Relaxed point defects in Mg2Ge (Fm-3m)

Each is one defect in a periodic cell, named by the atoms that it adds and removes. Nearby atoms may have rearranged, and its site needn't be the most stable one. Unless it was free, the lattice is the bulk crystal's, which may come from another functional.

One interstitial H atom (Ge16HMg32, charge +1), loosely relaxed in r2SCAN:
49
Lattice="-6.367 6.367 -6.367 6.367 6.367 -6.367 -6.367 -6.367 -6.367" pbc="T T T"
H -6.312 6.371 -17.584
Mg -7.942 1.595 -14.325
Mg -4.788 1.596 -14.323
Mg -11.07 1.66 -14.335
Mg -1.662 1.666 -14.335
Mg -4.783 4.786 -14.329
Mg -1.662 11.069 -14.334
Ge -3.207 3.213 -12.729
Ge -3.208 9.523 -12.729
Mg -7.941 1.595 -11.144
Mg -4.788 1.595 -11.144
Mg -1.657 1.66 -11.127
Mg -4.784 4.789 -11.134
Mg -1.592 4.791 -11.143
Mg -4.784 7.947 -11.134
Mg -1.591 7.945 -11.143
Mg -1.657 11.075 -11.127
Ge -9.554 0.001 -9.571
Ge -3.175 0.001 -9.573
Ge 0.002 3.179 -9.573
Ge 0.003 9.557 -9.573
Ge -6.365 -3.192 -9.531
Ge -6.365 3.195 -9.531
Ge -3.188 6.368 -9.53
Ge 3.196 6.368 -9.527
Mg -7.957 -1.577 -7.958
Mg -4.772 -1.578 -7.959
Mg -1.58 -1.581 -7.963
Mg -7.958 1.578 -7.958
Mg -4.772 1.58 -7.958
Mg -1.58 1.583 -7.963
Mg 1.584 1.583 -7.961
Mg -4.703 4.709 -7.968
Mg -1.575 4.774 -7.957
Mg 1.579 4.773 -7.957
Ge -3.157 -3.155 -6.363
Ge -6.364 0.001 -6.366
Ge 0.001 0.001 -6.367
Ge -3.156 3.158 -6.363
Ge 0.002 6.368 -6.367
Mg -4.702 -4.702 -4.754
Mg -4.771 -1.575 -4.776
Mg -1.578 -1.579 -4.768
Mg -4.771 1.577 -4.776
Mg -1.578 1.581 -4.768
Mg -4.702 4.705 -4.755
Mg -1.574 4.774 -4.777
Mg 1.58 4.774 -4.777
Ge 0 0.001 -0.119

One interstitial H atom (Ge36HMg72, charge -1), relaxed in r2SCAN:
109
Lattice="0 -6.367 12.7341 12.7341 0 6.367 -6.367 12.7341 0" pbc="T T T"
Mg 1.59 1.592 1.589
Mg -1.591 4.774 1.594
Mg -1.596 7.966 1.587
Mg -4.769 11.142 1.587
Ge 3.183 0.005 3.185
Ge 0.001 3.18 3.182
Ge -3.185 6.37 3.185
Ge 3.179 6.367 3.185
Ge 0.007 9.552 3.187
Mg 1.585 -1.586 4.777
Mg -1.597 1.595 4.783
Mg 1.589 1.595 4.779
Mg 4.769 1.597 4.77
Mg 7.959 1.601 4.773
Mg -1.598 4.774 4.781
Mg 1.585 4.774 4.773
Mg 4.778 4.784 4.777
Mg -4.776 7.963 4.775
Mg -1.591 7.954 4.776
Mg 1.59 7.955 4.784
Mg 4.779 7.962 4.773
Mg -1.594 11.145 4.771
Mg 1.596 11.138 4.775
Ge -0.009 0.011 6.381
Ge 6.365 0.001 6.37
Ge 3.185 3.189 6.362
Ge 9.55 3.179 6.376
Ge -0.011 6.356 6.378
Ge 6.377 6.379 6.359
Ge 3.181 9.548 6.371
Ge -3.182 9.556 6.361
Mg 1.589 -1.591 7.959
Mg 4.775 -1.6 7.965
Mg 7.964 -1.596 7.967
Mg 1.583 1.595 7.963
Mg 4.77 1.6 7.962
Mg 7.962 1.59 7.967
Mg 11.148 1.587 7.962
Mg -1.656 1.656 8.021
Mg -1.654 4.715 8.015
Mg 1.588 4.775 7.964
Mg 4.777 4.78 7.953
Mg 7.959 4.782 7.961
Mg -4.77 7.952 7.964
Mg -1.593 7.956 7.965
Mg 1.589 7.953 7.96
Mg 4.781 7.962 7.962
Mg 7.966 7.964 7.952
Mg 4.776 11.141 7.958
H -3.196 3.163 9.524
Ge 6.36 3.184 9.549
Ge -0.001 -3.184 9.553
Ge 6.376 -3.184 9.556
Ge 3.185 -0.007 9.552
Ge 9.551 -0.007 9.553
Ge 0.051 3.184 9.552
Ge -3.181 6.423 9.551
Ge 3.188 6.371 9.552
Ge 6.367 9.556 9.551
Mg 1.599 -4.777 11.14
Mg -1.596 -1.586 11.141
Mg 1.59 -1.596 11.145
Mg 7.958 -1.593 11.147
Mg 11.144 -1.59 11.149
Mg -1.651 1.645 11.085
Mg 1.587 1.599 11.139
Mg 4.775 1.588 11.147
Mg -4.719 4.72 11.086
Mg -1.646 4.724 11.087
Mg 1.586 4.769 11.137
Mg 4.777 4.78 11.146
Mg 7.963 4.771 11.147
Mg -1.596 7.955 11.14
Mg 1.595 7.96 11.145
Mg 4.779 7.958 11.145
Mg 4.785 -1.589 11.152
Mg 7.965 1.599 11.152
Ge 3.187 -3.181 12.74
Ge 9.548 -3.187 12.731
Ge -0.008 0.01 12.726
Ge 6.379 0.013 12.746
Ge 3.182 3.184 12.736
Ge 9.547 3.19 12.678
Ge -6.357 6.358 12.726
Ge -0.007 6.359 12.725
Ge 6.378 6.359 12.743
Ge -3.179 3.186 12.785
Mg 4.777 -4.772 14.325
Mg 7.95 -4.775 14.322
Mg 1.59 -1.589 14.326
Mg 4.773 -1.589 14.325
Mg 7.964 -1.584 14.331
Mg 11.136 -1.589 14.331
Mg 1.59 1.588 14.325
Mg 4.784 1.6 14.334
Mg -1.596 4.772 14.319
Mg 1.593 4.781 14.325
Mg 4.781 4.77 14.331
Mg 4.779 7.963 14.325
Mg 8.024 1.655 14.391
Mg 8.021 4.719 14.387
Ge 6.358 -3.18 15.917
Ge 9.551 -0.059 15.92
Ge 6.313 3.187 15.92
Ge 3.183 6.376 15.919
Mg 11.145 -4.776 17.513
Mg 7.961 -1.587 17.507
Mg 8.022 1.654 17.451
Mg 4.782 4.775 17.509

One interstitial F atom (FGe27Mg54), relaxed in r2SCAN with the lattice free:
82
Lattice="9.5536 -0.0171 -9.5617 -9.5535 -9.562 -0.017 -0.0005 9.5454 -9.545" pbc="T T T"
Mg 1.593 1.557 -17.565
Mg 4.774 4.725 -17.546
Mg 7.966 7.923 -17.541
Ge 6.375 9.513 -15.942
Mg -1.591 -1.647 -14.36
Mg 1.594 -1.647 -14.361
Mg 4.777 1.548 -14.365
Mg -1.588 1.55 -14.369
Mg 1.593 1.55 -14.369
Mg 1.597 4.735 -14.365
Mg 4.789 4.747 -14.35
Mg 7.969 4.721 -14.345
Mg 4.791 7.911 -14.34
Ge 0.002 -0.04 -12.777
Ge 3.192 3.148 -12.769
Ge 6.405 6.307 -12.736
Mg -4.764 -1.64 -11.192
Mg -1.585 -1.645 -11.167
Mg 1.59 -1.644 -11.167
Mg 4.769 -1.64 -11.19
Mg -4.781 1.555 -11.171
Mg -1.591 1.551 -11.182
Mg 1.597 1.551 -11.183
Mg 4.785 1.555 -11.171
Mg 7.989 1.576 -11.19
Mg -1.6 4.745 -11.174
Mg 1.605 4.745 -11.174
Mg 4.814 4.735 -11.164
Mg 1.597 7.937 -11.163
Mg -1.452 -4.932 -11.075
Mg 1.468 -4.926 -11.082
F 0.015 -5.98 -10.032
Ge -3.191 -0.03 -9.589
Ge 3.197 -0.03 -9.588
Ge -6.329 3.139 -9.567
Ge 6.337 3.138 -9.567
Ge 0.003 3.157 -9.585
Ge 3.192 6.34 -9.577
Ge 0.002 -3.074 -9.538
Mg -1.587 -7.988 -8.02
Mg -4.769 -4.82 -8.001
Mg -1.565 -4.8 -8.021
Mg 1.567 -4.804 -8.027
Mg -7.961 -1.622 -7.996
Mg -4.777 -1.625 -7.994
Mg -1.593 -1.591 -7.984
Mg 1.598 -1.593 -7.984
Mg 4.782 -1.626 -7.992
Mg -4.771 1.562 -7.991
Mg -1.591 1.57 -7.999
Mg 1.597 1.57 -7.998
Mg 4.778 1.562 -7.99
Mg -1.591 4.754 -7.979
Mg 1.597 4.754 -7.979
Ge 0.002 -6.4 -6.406
Ge -3.185 -3.216 -6.403
Ge 3.189 -3.218 -6.404
Ge -6.371 -0.032 -6.397
Ge 0.003 -0.029 -6.399
Ge -3.191 3.16 -6.398
Ge 3.197 3.16 -6.398
Ge 0.002 6.348 -6.389
Mg -4.772 -7.999 -4.819
Mg -7.964 -4.823 -4.801
Mg -4.784 -4.801 -4.805
Mg -1.592 -4.811 -4.819
Mg -4.787 -1.633 -4.795
Mg -1.593 -1.622 -4.806
Mg 1.6 -1.623 -4.806
Mg -1.593 1.556 -4.837
Mg 1.598 1.555 -4.835
Ge 0.002 3.109 -3.356
Ge -3.186 -6.398 -3.224
Ge -6.399 -3.237 -3.191
Ge 0.003 -3.212 -3.217
Ge -3.185 -0.026 -3.213
Ge 3.189 -0.025 -3.211
Mg -7.987 -7.964 -1.641
Mg -4.806 -4.811 -1.618
Mg -1.591 -1.61 -1.618
Ge -3.186 -3.205 -0.031
Ge 0.002 -0.024 -0.028

One interstitial N atom (Ge27Mg54N), relaxed in r2SCAN with the lattice free:
82
Lattice="-9.615 0 9.5412 0 9.5412 9.5412 0 9.5412 -9.5412" pbc="T T T"
Mg -1.62 7.956 -4.782
Mg -1.62 11.129 -4.782
Ge -3.237 6.393 -3.155
Ge -3.237 12.692 -3.155
Mg -1.523 7.897 -1.652
Mg -1.523 11.188 -1.652
Mg -1.62 4.767 -1.593
Mg -1.62 14.318 -1.593
Mg -4.899 8.068 -1.481
Mg -4.899 11.017 -1.481
N -4.709 9.542 -0.006
Ge -2.768 9.542 -0.006
Mg -4.899 8.068 1.469
Mg -4.899 11.017 1.469
Mg -1.624 1.593 1.586
Mg -4.832 4.809 1.577
Mg -1.62 4.767 1.581
Mg -8.045 7.948 1.588
Mg -1.523 7.897 1.639
Mg -8.045 11.136 1.588
Mg -1.523 11.188 1.639
Mg -4.832 14.276 1.577
Mg -1.62 14.318 1.581
Mg -1.624 17.491 1.586
Ge -3.237 6.393 3.143
Ge -3.237 12.692 3.143
Ge -6.41 3.19 3.183
Ge -0.025 3.188 3.18
Ge -6.457 9.542 3.195
Ge -6.41 15.895 3.183
Ge -0.025 15.897 3.18
Mg -4.832 7.959 4.727
Mg -4.832 11.126 4.727
Mg -4.832 1.585 4.801
Mg -8.027 4.772 4.764
Mg -4.81 4.772 4.764
Mg -1.628 4.772 4.764
Mg -8.015 7.951 4.764
Mg -1.62 7.956 4.769
Mg -8.015 11.134 4.764
Mg -1.62 11.129 4.769
Mg -8.027 14.313 4.764
Mg -4.81 14.313 4.764
Mg -1.628 14.313 4.764
Mg -4.832 17.5 4.801
Ge -6.41 6.353 6.346
Ge -0.025 6.356 6.349
Ge -9.584 9.542 6.33
Ge -3.226 9.542 6.345
Ge -6.41 12.731 6.346
Ge -0.025 12.729 6.349
Mg -8.045 1.595 7.941
Mg -8.015 4.771 7.943
Mg -4.808 7.941 7.933
Mg -7.99 7.95 7.943
Mg -1.624 7.95 7.943
Mg -7.99 11.134 7.943
Mg -4.808 11.144 7.933
Mg -1.624 11.134 7.943
Mg -8.015 14.314 7.943
Mg -8.045 17.489 7.941
Mg -4.832 4.735 7.952
Mg -4.832 14.35 7.952
Ge -6.457 3.202 9.535
Ge -9.584 6.337 9.535
Ge -3.226 6.353 9.535
Ge -6.399 9.542 9.535
Ge -0.03 9.542 9.535
Ge -9.584 12.747 9.535
Ge -3.226 12.732 9.535
Ge -6.457 15.883 9.535
Mg -8.015 4.771 11.127
Mg -4.808 7.941 11.137
Mg -7.99 7.95 11.127
Mg -7.99 11.134 11.127
Mg -4.808 11.144 11.137
Mg -8.015 14.314 11.127
Ge -9.584 9.542 12.74
Ge -3.226 9.542 12.725
Mg -8.015 7.951 14.307
Mg -8.015 11.134 14.307
Ge -6.457 9.542 15.875

One interstitial Na atom (Ge27Mg54Na), relaxed in r2SCAN with the lattice free:
82
Lattice="9.5701 0 -9.5701 -9.5701 -9.5701 0 0 9.5701 -9.5701" pbc="T T T"
Ge 3.212 3.209 -19.112
Ge 6.361 6.359 -19.112
Mg 1.597 1.594 -17.52
Mg 4.787 4.784 -17.537
Mg 7.976 7.973 -17.52
Ge 6.361 3.209 -15.962
Ge 3.212 6.359 -15.962
Ge 0.002 -3.189 -15.94
Ge -3.187 -0.001 -15.94
Ge 3.19 -0.001 -15.94
Ge 0.002 3.187 -15.94
Mg -1.589 -1.592 -14.343
Mg 1.593 -1.592 -14.343
Mg -1.589 1.59 -14.343
Mg 1.593 1.59 -14.343
Mg 4.77 1.594 -14.347
Mg 1.597 4.767 -14.347
Mg 4.787 4.784 -14.339
Mg 7.976 4.801 -14.347
Mg 4.804 7.973 -14.347
Ge -3.187 -3.189 -12.752
Ge 3.19 -3.189 -12.752
Ge 0.002 -0.001 -12.752
Ge -3.187 3.187 -12.752
Ge 3.19 3.187 -12.752
Mg -1.594 -4.769 -11.156
Mg 1.597 -4.769 -11.156
Mg -4.767 -1.597 -11.156
Mg -1.589 -1.592 -11.161
Mg 1.593 -1.592 -11.161
Mg 4.77 -1.597 -11.156
Mg -4.767 1.594 -11.156
Mg -1.589 1.59 -11.161
Mg 1.593 1.59 -11.161
Mg 4.77 1.594 -11.156
Mg -1.594 4.767 -11.156
Mg 1.597 4.767 -11.156
Mg 4.787 4.784 -11.164
Mg 7.896 1.675 -11.076
Mg 1.677 7.893 -11.076
Ge 0.002 -3.189 -9.564
Ge -3.187 -0.001 -9.564
Ge 3.19 -0.001 -9.564
Ge 0.002 3.187 -9.564
Ge -3.209 -6.361 -9.541
Ge -6.358 -3.212 -9.541
Mg -4.784 -4.786 -7.967
Mg -1.586 -4.786 -7.967
Mg 1.589 -4.786 -7.967
Mg -4.784 -1.589 -7.967
Mg -1.594 -1.597 -7.984
Mg 1.597 -1.597 -7.984
Mg 4.787 -1.589 -7.967
Mg -4.784 1.586 -7.967
Mg -1.594 1.594 -7.984
Mg 1.597 1.594 -7.984
Mg 4.787 1.586 -7.967
Mg -1.586 4.784 -7.967
Mg 1.589 4.784 -7.967
Mg -1.594 -7.976 -7.95
Mg -7.973 -1.597 -7.95
Ge -6.358 -6.361 -6.392
Ge -3.209 -3.212 -6.392
Ge 0.002 -0.001 -6.339
Mg -1.674 -1.677 -4.857
Mg 1.677 -1.677 -4.857
Mg -1.674 1.675 -4.857
Mg 1.677 1.675 -4.857
Mg -4.767 -7.976 -4.777
Mg -7.973 -4.769 -4.777
Mg -4.784 -4.786 -4.769
Mg -1.594 -4.803 -4.777
Mg -4.8 -1.597 -4.777
Ge 0.002 -3.159 -3.182
Ge -3.156 -0.001 -3.182
Na 0.002 -0.001 -3.182
Ge 3.159 -0.001 -3.182
Ge 0.002 3.156 -3.182
Mg -4.784 -4.786 -1.594
Mg -7.893 -7.896 -1.506
Mg -1.674 -1.677 -1.506
Ge 0.002 -0.001 -0.024

One interstitial Be atom (BeGe27Mg54), relaxed in r2SCAN with the lattice free:
82
Lattice="9.5521 0 -9.5521 -9.5521 -9.5521 0 0 9.5521 -9.5521" pbc="T T T"
Mg 1.599 1.618 -17.502
Mg 4.778 4.797 -17.506
Mg 7.956 7.975 -17.502
Ge 0.002 -3.165 -15.915
Ge 3.187 0.021 -15.915
Ge 6.367 3.207 -15.917
Mg -1.589 -1.57 -14.321
Mg 1.592 -1.57 -14.321
Mg -1.589 1.611 -14.321
Mg 1.592 1.611 -14.321
Mg 4.773 1.618 -14.327
Mg 1.599 4.792 -14.327
Mg 4.778 4.797 -14.321
Mg 7.956 4.801 -14.327
Mg 4.782 7.975 -14.327
Ge 0.002 -6.346 -12.73
Ge -3.184 -3.165 -12.73
Ge 3.187 -3.165 -12.73
Ge 0.002 0.021 -12.73
Ge 6.368 0.021 -12.73
Ge 3.187 3.206 -12.73
Mg -1.596 -4.751 -11.133
Mg 1.599 -4.751 -11.133
Mg -4.77 -1.577 -11.133
Mg -1.589 -1.57 -11.139
Mg 1.592 -1.57 -11.139
Mg 4.773 -1.577 -11.133
Mg -4.77 1.618 -11.133
Mg -1.589 1.611 -11.139
Mg 1.592 1.611 -11.139
Mg 4.773 1.618 -11.133
Mg 7.948 1.626 -11.124
Mg -1.596 4.792 -11.133
Mg 1.599 4.792 -11.133
Mg 4.778 4.797 -11.139
Mg 1.607 7.967 -11.124
Ge 0.002 -9.532 -9.544
Ge -3.185 -6.345 -9.543
Ge 3.188 -6.345 -9.543
Ge -6.364 -3.166 -9.543
Ge 0.002 -3.165 -9.545
Ge 6.367 -3.166 -9.543
Ge -3.184 0.021 -9.545
Ge 3.187 0.021 -9.545
Ge 0.002 3.206 -9.545
Mg -4.774 -4.756 -7.954
Mg -1.589 -4.756 -7.954
Mg 1.592 -4.756 -7.954
Mg -4.774 -1.57 -7.954
Mg -1.596 -1.577 -7.958
Mg 1.599 -1.577 -7.958
Mg 4.778 -1.57 -7.954
Mg -4.774 1.611 -7.954
Mg -1.596 1.618 -7.958
Mg 1.599 1.618 -7.958
Mg 4.778 1.611 -7.954
Mg -1.589 4.797 -7.954
Mg 1.592 4.797 -7.954
Mg -1.596 -7.934 -7.95
Mg -7.953 -1.577 -7.95
Ge -3.184 -9.532 -6.363
Ge -6.364 -6.345 -6.365
Ge 0.002 -6.346 -6.363
Ge -3.185 -3.166 -6.365
Ge 3.188 -3.166 -6.365
Ge 0.002 0.021 -6.364
Mg -4.77 -7.934 -4.775
Mg -7.953 -4.751 -4.775
Mg -4.774 -4.756 -4.769
Mg -1.596 -4.76 -4.775
Mg -4.779 -1.577 -4.775
Mg -1.604 -1.585 -4.784
Mg 1.607 -1.585 -4.784
Mg -1.604 1.626 -4.784
Mg 1.607 1.626 -4.784
Ge -6.364 -9.532 -3.178
Ge -3.184 -6.346 -3.178
Ge 0.002 -3.166 -3.178
Be 0.002 0.021 -3.178
Mg -7.945 -7.926 -1.572
Mg -4.774 -4.756 -1.587
Mg -1.604 -1.585 -1.572

One interstitial S atom (Ge27Mg54S), relaxed in r2SCAN with the lattice free:
82
Lattice="9.5799 0 -9.5799 -9.5799 -9.5799 0 0 9.5799 -9.5799" pbc="T T T"
Ge 0.002 -0.013 -19.03
Mg 4.791 4.776 -17.557
Mg 1.601 1.586 -17.548
Mg 7.982 7.967 -17.548
Ge 0.002 3.178 -15.959
Ge 6.39 9.566 -15.959
Ge 3.182 6.386 -15.948
Mg -1.592 -1.607 -14.361
Mg 1.595 -1.607 -14.361
Mg -1.592 1.58 -14.361
Mg 1.595 1.58 -14.361
Mg 4.782 1.586 -14.367
Mg 1.601 4.767 -14.367
Mg 4.791 4.776 -14.37
Mg 7.982 4.786 -14.367
Mg 4.801 7.967 -14.367
Ge 0.002 -6.276 -12.767
Ge -6.261 -0.013 -12.767
Ge 0.002 -0.013 -12.767
Ge 6.264 -0.013 -12.767
Ge -3.19 3.178 -12.767
Ge 3.193 3.178 -12.767
Ge 0.002 6.249 -12.767
Ge 6.39 6.375 -12.767
Mg -1.598 -4.794 -11.168
Mg 1.601 -4.794 -11.168
Mg -4.779 -1.613 -11.168
Mg -1.592 -1.607 -11.173
Mg 1.595 -1.607 -11.173
Mg 4.782 -1.613 -11.168
Mg 8.018 1.55 -11.204
Mg -4.779 1.586 -11.168
Mg -1.592 1.58 -11.173
Mg 1.595 1.58 -11.173
Mg 4.782 1.586 -11.168
Mg -1.598 4.767 -11.168
Mg 1.601 4.767 -11.168
Mg 4.791 4.776 -11.165
Mg 1.565 8.003 -11.204
Ge 0.002 -3.205 -9.575
Ge -3.19 -0.013 -9.575
Ge 3.193 -0.013 -9.575
Ge -6.398 3.167 -9.587
Ge 0.002 3.178 -9.575
Ge 6.401 3.167 -9.587
Ge -3.179 6.386 -9.587
Ge 3.182 6.386 -9.587
Mg -1.598 -7.994 -7.968
Mg -4.788 -4.803 -7.977
Mg -1.601 -4.803 -7.977
Mg 1.604 -4.803 -7.977
Mg -7.979 -1.613 -7.968
Mg -4.788 -1.616 -7.977
Mg -1.598 -1.613 -7.987
Mg 1.601 -1.613 -7.987
Mg 4.791 -1.616 -7.977
Mg -4.788 1.589 -7.977
Mg -1.598 1.586 -7.987
Mg 1.601 1.586 -7.987
Mg 4.791 1.589 -7.977
Mg -1.601 4.776 -7.977
Mg 1.604 4.776 -7.977
Ge 0.002 -0.013 -6.504
Ge -3.179 -3.194 -6.368
Ge -6.386 -0.013 -6.379
Ge -3.179 3.167 -6.368
Ge 3.182 3.167 -6.368
Ge 0.002 6.375 -6.379
Mg -4.779 -7.994 -4.787
Mg -7.979 -4.794 -4.787
Mg -4.788 -4.803 -4.79
Mg -1.598 -4.813 -4.787
Mg -4.798 -1.613 -4.787
Mg -1.562 -1.577 -4.751
Mg 1.565 -1.577 -4.751
Mg -1.562 1.55 -4.751
Mg 1.565 1.55 -4.751
Ge -6.386 -3.205 -3.187
S 0.002 -0.013 -3.187
Mg -8.015 -8.03 -1.624
Mg -4.788 -4.803 -1.585
Mg -1.562 -1.577 -1.624

One interstitial Co atom (CoGe27Mg54, net moment 2.1 μB), relaxed in r2SCAN with the lattice free:
82
Lattice="9.5453 0 -9.5453 -9.5453 -9.5453 0 0 9.5453 -9.5453" pbc="T T T"
Mg 1.571 1.611 -17.485
Mg 4.78 4.772 -17.5
Mg 7.956 7.947 -17.5
Mg -1.589 -1.589 -14.324
Mg 1.586 -1.598 -14.324
Mg -1.589 1.586 -14.324
Mg 1.586 1.596 -14.324
Mg 4.78 1.596 -14.324
Mg 1.596 4.771 -14.324
Mg 4.771 4.771 -14.324
Mg 7.956 4.771 -14.324
Mg 4.78 7.947 -14.324
Ge -6.362 -0.001 -12.715
Ge 0.002 -0.001 -12.733
Ge 3.183 3.18 -12.733
Ge 6.371 6.357 -12.739
Mg -4.75 -1.613 -11.163
Mg -4.75 1.611 -11.163
Mg 1.571 7.932 -11.163
Mg -1.589 -4.774 -11.139
Mg 1.586 -4.774 -11.149
Mg -1.589 -1.598 -11.149
Mg 1.594 -1.591 -11.141
Mg 4.773 -1.591 -11.141
Mg -1.589 1.596 -11.149
Mg 1.594 1.588 -11.141
Mg 4.773 1.588 -11.141
Mg 7.956 1.596 -11.149
Mg -1.589 4.771 -11.139
Mg 1.586 4.771 -11.149
Mg 4.78 4.771 -11.149
Ge -6.362 -3.165 -9.551
Ge 0.002 -3.183 -9.551
Ge -9.525 -0.001 -9.551
Co -6.362 -0.001 -9.551
Ge -3.199 -0.001 -9.551
Ge 3.183 -0.001 -9.551
Ge -6.362 3.162 -9.551
Ge 0.002 3.18 -9.551
Ge 6.365 3.18 -9.551
Mg -1.59 -7.949 -7.954
Mg -4.765 -4.774 -7.954
Mg -1.589 -4.774 -7.964
Mg 1.586 -4.774 -7.954
Mg -1.589 -1.598 -7.954
Mg 1.594 -1.591 -7.962
Mg 4.773 -1.591 -7.962
Mg -1.589 1.596 -7.954
Mg 1.594 1.588 -7.962
Mg 4.773 1.588 -7.962
Mg -1.589 4.771 -7.964
Mg 1.586 4.771 -7.954
Mg -7.974 -1.613 -7.94
Mg -4.75 -1.613 -7.94
Mg -4.75 1.611 -7.94
Ge -0.004 -6.359 -6.364
Ge -3.175 -3.189 -6.364
Ge 3.183 -3.183 -6.37
Ge -6.362 -0.001 -6.388
Ge 0.002 -0.001 -6.37
Ge 6.365 -0.001 -6.37
Ge -3.175 3.186 -6.364
Ge 3.183 3.18 -6.37
Ge -0.004 6.357 -6.364
Mg -4.765 -7.949 -4.779
Mg -7.95 -4.774 -4.779
Mg -4.774 -4.774 -4.779
Mg -1.589 -4.774 -4.779
Mg -4.765 -1.598 -4.778
Mg -1.589 -1.589 -4.779
Mg 1.586 -1.598 -4.779
Mg -1.589 1.586 -4.779
Mg 1.586 1.596 -4.779
Ge -3.175 -6.359 -3.193
Ge -6.362 -3.183 -3.188
Ge -0.004 -3.189 -3.193
Ge -3.181 -0.001 -3.188
Ge -0.004 3.186 -3.193
Mg -7.974 -7.935 -1.618
Mg -4.765 -4.774 -1.603
Mg -1.59 -1.598 -1.603
Ge -3.181 -3.183 -0.006

One interstitial B atom (BGe27Mg54), relaxed in r2SCAN with the lattice free:
82
Lattice="9.568 0 -9.599 -9.568 -9.5679 0.0001 -9.568 9.568 0" pbc="T T T"
Ge -9.565 0.004 -9.262
Mg -4.781 -4.78 -8.008
Mg -1.59 -4.767 -8.012
Mg 1.596 -4.767 -8.012
Mg -4.768 -1.589 -8.012
Mg -1.59 -1.588 -7.999
Mg 1.596 -1.588 -8
Mg 4.774 -1.589 -8.012
Mg -4.768 1.598 -8.012
Mg -1.59 1.598 -7.999
Mg 1.596 1.597 -8
Mg 4.774 1.598 -8.012
Mg -4.781 4.789 -8.008
Mg -1.59 4.776 -8.012
Mg 1.596 4.776 -8.012
Mg -1.648 -7.913 -7.907
Mg -7.915 -1.646 -7.907
Mg -7.915 1.655 -7.907
Mg -1.648 7.922 -7.907
Ge -3.198 -9.564 -6.387
Ge 0.003 -6.362 -6.388
Ge -9.565 -3.197 -6.388
Ge -3.189 -3.188 -6.412
Ge 3.195 -3.188 -6.412
Ge -6.364 0.004 -6.388
Ge 0.003 0.005 -6.404
Ge -3.189 3.197 -6.412
Ge 3.195 3.197 -6.412
Mg -4.772 -7.965 -4.811
Mg -7.966 -4.771 -4.811
Mg -4.781 -4.779 -4.808
Mg -1.596 -4.788 -4.811
Mg -11.157 -1.588 -4.772
Mg -7.973 -1.588 -4.772
Mg -4.79 -1.594 -4.811
Mg -1.587 -1.585 -4.81
Mg 1.593 -1.585 -4.81
Mg -11.157 1.597 -4.772
Mg -7.973 1.597 -4.772
Mg -4.79 1.603 -4.811
Mg -1.587 1.594 -4.81
Mg 1.593 1.594 -4.81
Mg -7.966 4.78 -4.811
Mg -4.781 4.788 -4.808
Mg -1.596 4.797 -4.811
Mg -4.772 7.974 -4.811
Ge -3.19 -6.371 -3.201
Ge -9.565 -6.319 -3.248
Ge -6.372 -3.188 -3.201
Ge -15.888 0.005 -3.248
Ge -9.565 0.004 -3.186
Ge -3.241 0.005 -3.248
Ge -6.372 3.197 -3.201
Ge -9.565 6.328 -3.248
Ge -3.19 6.38 -3.201
Mg -7.94 -7.939 -1.705
Mg -1.621 -1.62 -1.704
Mg -1.621 1.629 -1.705
Mg -7.94 7.948 -1.705
Mg -11.152 -4.772 -1.616
Mg -7.978 -4.772 -1.616
Mg -4.781 -4.78 -1.607
Mg -14.342 -1.582 -1.616
Mg -11.162 -1.593 -1.593
Mg -7.967 -1.593 -1.593
Mg -4.788 -1.582 -1.616
B 0.003 0.005 -1.63
Mg -14.342 1.591 -1.616
Mg -11.162 1.602 -1.593
Mg -7.967 1.602 -1.593
Mg -4.788 1.591 -1.616
Mg -11.152 4.781 -1.616
Mg -7.978 4.781 -1.616
Mg -4.781 4.789 -1.608
Ge -6.389 -6.387 -0.015
Ge -9.565 -3.18 -0.003
Ge -3.173 -3.172 -0.016
Ge -12.75 0.005 -0.003
Ge -6.38 0.005 -0.003
Ge -9.565 3.189 -0.003
Ge -3.173 3.181 -0.016
Ge -6.389 6.396 -0.015
